Relaxed structures from a DFT study of Te on C's site in SiC (P63mc); 4H polytype, quasi-cubic (k) C site

They can include metastable forms, forms that only their symmetry keeps from distorting, and reference structures, such as a clean host or a free molecule. Many lattices were held, and may come from another functional.

A supercell with the defect (35 C, 36 Si and 1 Te atoms, charge +2), relaxed in r2SCAN:
72
Lattice="9.228 0 0 4.614 7.9917 0 0 0 10.0714" pbc="T T T"
Si 4.614 2.664 0.011
Te 0 0 1.779
C 3.119 0.008 1.882
C 6.108 0.008 1.882
C 1.566 2.698 1.882
C 4.614 2.664 1.897
C 7.661 2.698 1.882
C 3.061 5.286 1.882
C 6.167 5.287 1.882
C 9.228 5.328 1.884
Si 3.087 1.783 2.542
Si 6.141 1.782 2.542
Si 4.614 4.427 2.542
Si 7.683 4.436 2.51
Si 10.772 4.437 2.51
Si 9.227 7.111 2.51
Si 9.227 2.147 2.67
Si 6.473 6.919 2.67
Si 11.983 6.918 2.67
C 3.074 1.775 4.426
C 6.154 1.775 4.426
C 4.614 4.442 4.426
C 7.692 4.441 4.399
C 10.764 4.442 4.399
C 9.227 7.101 4.399
C 9.227 1.816 4.482
C 6.186 7.084 4.482
C 12.27 7.084 4.482
Si 0 0 5.039
Si 9.228 5.328 5.036
Si 3.106 0.007 5.064
Si 6.121 0.007 5.064
Si 1.559 2.687 5.064
Si 4.614 2.664 5.05
Si 7.668 2.687 5.064
Si 3.067 5.298 5.064
Si 6.161 5.298 5.064
C 0 0 6.945
C 4.614 2.664 6.933
C 7.681 2.687 6.922
C 10.774 2.687 6.922
C 6.167 5.309 6.922
C 9.228 5.328 6.919
C 12.288 5.31 6.922
C 7.713 7.988 6.922
C 10.742 7.988 6.922
Si 1.592 0.92 7.488
Si 7.635 0.92 7.488
Si 4.614 6.153 7.488
Si 4.614 0.896 7.568
Si 3.082 3.548 7.568
Si 6.145 3.548 7.568
Si 9.228 3.559 7.55
Si 7.695 6.213 7.55
Si 10.76 6.213 7.55
C 1.586 0.916 9.363
C 7.641 0.916 9.363
C 9.228 3.554 9.444
C 4.614 6.16 9.363
C 7.692 6.215 9.444
C 10.764 6.215 9.444
Si 0 0 9.49
C 4.614 0.892 9.457
C 3.079 3.55 9.457
C 6.148 3.55 9.457
Si 7.691 2.677 10.051
Si 10.764 2.677 10.051
Si 6.164 5.323 10.051
Si 9.228 5.328 10.065
Si 12.292 5.323 10.051
Si 7.7 7.984 10.051
Si 10.755 7.984 10.051

A supercell with the defect (127 C, 128 Si and 1 Te atoms, charge +2), relaxed in r2SCAN:
256
Lattice="12.304 0 0 6.152 10.6556 0 0 0 20.1428" pbc="T T T"
Te 0.003 0.003 1.783
C 3.148 0.001 1.886
C 6.152 0.011 1.878
C 9.157 0.003 1.886
C 1.575 2.726 1.885
C 4.615 2.664 1.887
C 7.688 2.665 1.887
C 10.727 2.726 1.885
C 3.085 5.323 1.878
C 6.152 5.326 1.887
C 9.219 5.323 1.877
C 12.304 5.332 1.889
C 4.582 7.928 1.886
C 7.723 7.927 1.885
C 10.77 7.99 1.889
C 13.839 7.99 1.889
Si 3.093 1.786 2.543
Si 6.153 1.782 2.524
Si 9.212 1.787 2.544
Si 4.619 4.438 2.524
Si 7.687 4.438 2.524
Si 10.739 4.488 2.524
Si 13.871 4.488 2.523
Si 6.153 7.084 2.544
Si 9.256 7.057 2.524
Si 12.306 7.105 2.525
Si 15.356 7.057 2.523
Si 10.822 9.77 2.523
Si 13.789 9.771 2.523
Si 12.303 2.174 2.666
Si 8.033 9.568 2.666
Si 16.58 9.572 2.666
C 3.076 1.777 4.431
C 6.154 1.778 4.416
C 9.232 1.777 4.431
C 4.616 4.442 4.416
C 7.693 4.442 4.416
C 10.765 4.448 4.418
C 13.848 4.448 4.418
C 6.155 7.108 4.431
C 9.234 7.1 4.418
C 12.307 7.106 4.415
C 15.38 7.1 4.417
C 10.775 9.77 4.418
C 13.838 9.77 4.417
C 12.305 1.825 4.478
C 7.732 9.746 4.478
C 16.882 9.747 4.478
Si 0.002 0.002 5.046
Si 13.84 7.991 5.05
Si 3.107 0.009 5.086
Si 6.154 0.006 5.054
Si 9.2 0.01 5.086
Si 1.561 2.687 5.086
Si 4.621 2.668 5.052
Si 7.686 2.668 5.052
Si 10.745 2.687 5.087
Si 3.082 5.327 5.054
Si 6.153 5.322 5.052
Si 9.225 5.327 5.055
Si 12.306 5.334 5.05
Si 4.608 7.963 5.086
Si 7.699 7.962 5.087
Si 10.772 7.991 5.05
C 0.001 0.001 6.922
C 6.153 0.003 6.933
C 4.616 2.665 6.933
C 7.689 2.665 6.933
C 3.078 5.328 6.933
C 6.153 5.327 6.933
C 9.227 5.328 6.933
C 12.305 5.329 6.929
C 10.767 7.992 6.929
C 13.843 7.992 6.929
C 3.084 0.003 6.95
C 9.221 0.004 6.95
C 1.545 2.67 6.95
C 10.76 2.67 6.95
C 4.613 7.984 6.95
C 7.692 7.984 6.95
Si 1.541 0.89 7.571
Si 4.62 0.892 7.576
Si 7.684 0.892 7.576
Si 10.763 0.89 7.571
Si 3.083 3.554 7.576
Si 6.152 3.552 7.568
Si 9.221 3.555 7.576
Si 12.304 3.557 7.574
Si 4.615 6.208 7.576
Si 7.689 6.208 7.576
Si 10.766 6.216 7.565
Si 13.842 6.216 7.565
Si 6.152 8.876 7.571
Si 9.232 8.877 7.573
Si 12.304 8.88 7.565
Si 15.375 8.877 7.573
C 1.535 0.886 9.455
C 4.614 0.889 9.459
C 7.687 0.889 9.459
C 10.766 0.886 9.455
C 3.077 3.551 9.459
C 6.15 3.551 9.454
C 9.224 3.551 9.459
C 12.302 3.552 9.456
C 4.613 6.212 9.459
C 7.688 6.212 9.459
C 10.764 6.214 9.451
C 13.841 6.214 9.451
C 6.151 8.88 9.455
C 9.228 8.878 9.456
C 12.303 8.879 9.451
C 15.377 8.878 9.456
Si 0 0 10.078
Si 3.076 -0.001 10.078
Si 6.151 0 10.078
Si 9.227 -0.001 10.078
Si 1.538 2.664 10.078
Si 4.615 2.665 10.081
Si 7.687 2.665 10.081
Si 10.765 2.664 10.078
Si 3.076 5.327 10.078
Si 6.151 5.325 10.081
Si 9.227 5.327 10.078
Si 12.303 5.329 10.075
Si 4.613 7.991 10.078
Si 7.69 7.991 10.078
Si 10.767 7.99 10.075
Si 13.84 7.99 10.075
C 0 0 11.961
C 3.076 0 11.961
C 6.152 0.001 11.959
C 9.228 0 11.961
C 1.538 2.664 11.961
C 4.615 2.665 11.962
C 7.689 2.665 11.962
C 10.766 2.664 11.961
C 3.076 5.328 11.959
C 6.152 5.327 11.962
C 9.228 5.328 11.959
C 12.304 5.33 11.957
C 4.614 7.992 11.961
C 7.691 7.992 11.961
C 10.768 7.991 11.957
C 13.841 7.991 11.957
Si 3.079 1.778 12.584
Si 6.153 1.777 12.589
Si 9.227 1.778 12.584
Si 12.305 1.776 12.585
Si 4.615 4.441 12.589
Si 7.692 4.441 12.588
Si 10.768 4.444 12.582
Si 13.843 4.444 12.582
Si 6.153 7.103 12.584
Si 9.232 7.104 12.582
Si 12.305 7.105 12.585
Si 15.378 7.104 12.582
Si 7.69 9.769 12.585
Si 10.77 9.767 12.582
Si 13.841 9.767 12.582
Si 16.92 9.769 12.585
C 3.08 1.779 14.476
C 6.154 1.777 14.482
C 9.229 1.779 14.476
C 12.306 1.778 14.483
C 4.616 4.442 14.482
C 7.693 4.442 14.482
C 10.77 4.448 14.473
C 13.843 4.448 14.473
C 6.155 7.104 14.476
C 9.236 7.104 14.473
C 12.307 7.106 14.479
C 15.377 7.104 14.473
C 7.692 9.77 14.483
C 10.773 9.766 14.473
C 13.84 9.766 14.473
C 16.921 9.77 14.483
Si 0.002 0.001 15.092
Si 6.154 0 15.095
Si 4.617 2.666 15.097
Si 7.69 2.666 15.097
Si 10.765 2.676 15.079
Si 13.846 2.676 15.079
Si 3.076 5.33 15.095
Si 6.153 5.327 15.097
Si 9.231 5.33 15.095
Si 12.306 5.332 15.095
Si 7.699 7.985 15.079
Si 10.77 7.992 15.095
Si 13.841 7.992 15.095
Si 16.912 7.986 15.079
Si 9.24 10.654 15.079
Si 15.371 10.654 15.079
C 0.001 0.001 17.027
C 4.616 2.665 16.989
C 7.689 2.665 16.989
C 10.763 2.685 16.964
C 13.846 2.685 16.964
C 6.153 5.327 16.989
C 9.231 5.33 16.987
C 12.305 5.331 16.988
C 15.379 5.33 16.987
C 7.706 7.979 16.964
C 10.769 7.991 16.988
C 13.841 7.991 16.988
C 16.904 7.979 16.964
C 9.248 10.649 16.964
C 15.362 10.65 16.964
C 12.305 10.654 16.987
Si 1.595 0.921 17.543
Si 10.708 0.922 17.544
Si 6.152 8.812 17.544
Si 4.622 0.89 17.609
Si 7.681 0.89 17.609
Si 3.082 3.558 17.609
Si 6.151 3.551 17.618
Si 9.221 3.558 17.609
Si 12.304 3.558 17.602
Si 4.611 6.207 17.609
Si 7.692 6.207 17.609
Si 10.767 6.216 17.615
Si 13.841 6.216 17.615
Si 9.233 8.876 17.602
Si 12.304 8.879 17.615
Si 15.375 8.877 17.602
C 1.589 0.917 19.432
C 10.711 0.918 19.433
C 6.151 8.816 19.433
Si -0.001 -0.001 19.547
C 4.616 0.888 19.51
C 7.684 0.888 19.51
C 3.078 3.553 19.51
C 6.15 3.55 19.517
C 9.222 3.553 19.509
C 12.302 3.554 19.507
C 4.612 6.21 19.51
C 7.689 6.209 19.509
C 10.764 6.214 19.516
C 13.841 6.214 19.516
C 9.229 8.877 19.507
C 12.303 8.879 19.516
C 15.376 8.877 19.508
Si 6.151 0 20.131
Si 4.614 2.664 20.137
Si 7.687 2.664 20.137
Si 10.762 2.686 20.118
Si 13.844 2.686 20.118
Si 3.076 5.327 20.131
Si 6.151 5.325 20.137
Si 9.227 5.327 20.131
Si 12.304 5.334 20.137
Si 7.707 7.977 20.118
Si 10.771 7.988 20.137
Si 13.836 7.988 20.137
Si 16.9 7.977 20.119
Si 9.248 10.646 20.119
Si 15.359 10.647 20.119

A supercell with the defect (35 C, 36 Si and 1 Te atoms, charge +2), relaxed in HSE06 with r2SCAN's correction to the forces for the k-mesh:
72
Lattice="9.2062 0 0 4.6031 7.9728 0 0 0 10.0483" pbc="T T T"
Si 4.602 2.657 0.012
Te 0.002 0.001 1.776
C 3.113 0.01 1.877
C 6.097 0.009 1.878
C 1.564 2.691 1.878
C 4.605 2.659 1.894
C 7.645 2.69 1.877
C 3.057 5.275 1.877
C 6.153 5.276 1.878
C 9.208 5.316 1.88
Si 3.084 1.781 2.536
Si 6.131 1.781 2.536
Si 4.607 4.421 2.536
Si 7.67 4.429 2.503
Si 10.751 4.429 2.503
Si 9.21 7.098 2.503
Si 9.21 2.147 2.666
Si 6.464 6.905 2.666
Si 11.957 6.904 2.666
C 3.074 1.778 4.415
C 6.147 1.778 4.415
C 4.611 4.439 4.415
C 7.682 4.438 4.387
C 10.746 4.439 4.387
C 9.214 7.091 4.387
C 9.214 1.818 4.473
C 6.179 7.076 4.473
C 12.249 7.075 4.473
Si 0.005 0.005 5.028
Si 4.608 2.663 5.038
Si 9.211 5.32 5.023
Si 3.105 0.012 5.053
Si 6.111 0.012 5.052
Si 1.561 2.686 5.052
Si 7.655 2.686 5.053
Si 3.064 5.29 5.052
Si 6.152 5.29 5.052
C 0.002 0.002 6.93
C 4.606 2.659 6.918
C 7.666 2.683 6.907
C 10.751 2.683 6.906
C 6.156 5.298 6.906
C 9.209 5.317 6.902
C 12.261 5.298 6.907
C 7.699 7.97 6.907
C 10.718 7.97 6.906
Si 1.589 0.917 7.469
Si 7.617 0.917 7.469
Si 9.206 3.549 7.534
Si 4.603 6.137 7.469
Si 7.677 6.197 7.533
Si 10.734 6.197 7.533
Si 4.603 0.893 7.552
Si 3.075 3.539 7.552
Si 6.13 3.539 7.552
C 1.578 0.911 9.342
C 7.619 0.91 9.342
C 4.599 6.142 9.342
C 4.599 0.886 9.436
C 3.067 3.538 9.436
C 6.129 3.538 9.436
C 9.202 3.542 9.422
C 7.669 6.197 9.422
C 10.734 6.196 9.422
Si 9.205 -0.001 9.467
Si 7.672 2.669 10.028
Si 10.737 2.669 10.029
Si 6.147 5.311 10.028
Si 9.205 5.315 10.041
Si 12.262 5.31 10.028
Si 7.68 7.965 10.028
Si 10.73 7.964 10.028

A supercell with the defect (35 C, 36 Si and 1 Te atoms, charge +2), relaxed in PBEsol with r2SCAN's correction to the forces for the k-mesh:
72
Lattice="9.2371 0 0 4.6185 7.9995 0 0 0 10.0796" pbc="T T T"
Si 4.617 2.666 0.013
Te 0.001 0 1.771
C 3.123 0.012 1.882
C 6.118 0.011 1.883
C 1.571 2.698 1.883
C 4.62 2.667 1.9
C 7.669 2.699 1.882
C 3.069 5.292 1.882
C 6.172 5.293 1.882
C 9.239 5.334 1.884
Si 3.094 1.787 2.544
Si 6.152 1.787 2.544
Si 4.623 4.436 2.544
Si 7.696 4.444 2.509
Si 10.787 4.444 2.51
Si 9.241 7.121 2.51
Si 9.241 2.157 2.678
Si 6.488 6.926 2.678
Si 11.995 6.925 2.678
C 3.085 1.785 4.429
C 6.168 1.784 4.429
C 4.627 4.455 4.429
C 7.709 4.454 4.4
C 10.782 4.455 4.4
C 9.245 7.115 4.4
C 9.245 1.823 4.492
C 6.199 7.1 4.492
C 12.292 7.099 4.492
Si 0.005 0.006 5.044
Si 9.242 5.339 5.038
Si 3.116 0.013 5.068
Si 6.131 0.013 5.068
Si 1.567 2.696 5.068
Si 4.623 2.672 5.054
Si 7.68 2.696 5.068
Si 3.074 5.307 5.068
Si 6.173 5.307 5.068
C 4.621 2.668 6.94
C 7.691 2.693 6.929
C 10.787 2.694 6.928
C 6.179 5.314 6.928
C 9.24 5.335 6.924
C 12.301 5.314 6.929
C 7.726 7.996 6.929
C 10.753 7.996 6.928
C 0.002 0.001 6.958
Si 1.597 0.921 7.491
Si 7.64 0.921 7.491
Si 4.619 6.154 7.491
Si 4.618 0.896 7.578
Si 3.086 3.55 7.578
Si 6.15 3.55 7.578
Si 9.237 3.562 7.558
Si 7.703 6.218 7.558
Si 10.771 6.218 7.558
C 1.585 0.915 9.37
C 7.641 0.914 9.37
C 4.614 6.159 9.37
C 4.614 0.889 9.467
C 3.077 3.549 9.467
C 6.149 3.55 9.467
C 9.232 3.554 9.452
C 7.694 6.217 9.452
C 10.77 6.217 9.452
Si 13.853 7.999 9.476
Si 7.698 2.677 10.061
Si 10.772 2.677 10.061
Si 6.167 5.329 10.061
Si 9.235 5.332 10.072
Si 12.303 5.329 10.06
Si 7.704 7.991 10.061
Si 10.766 7.991 10.061
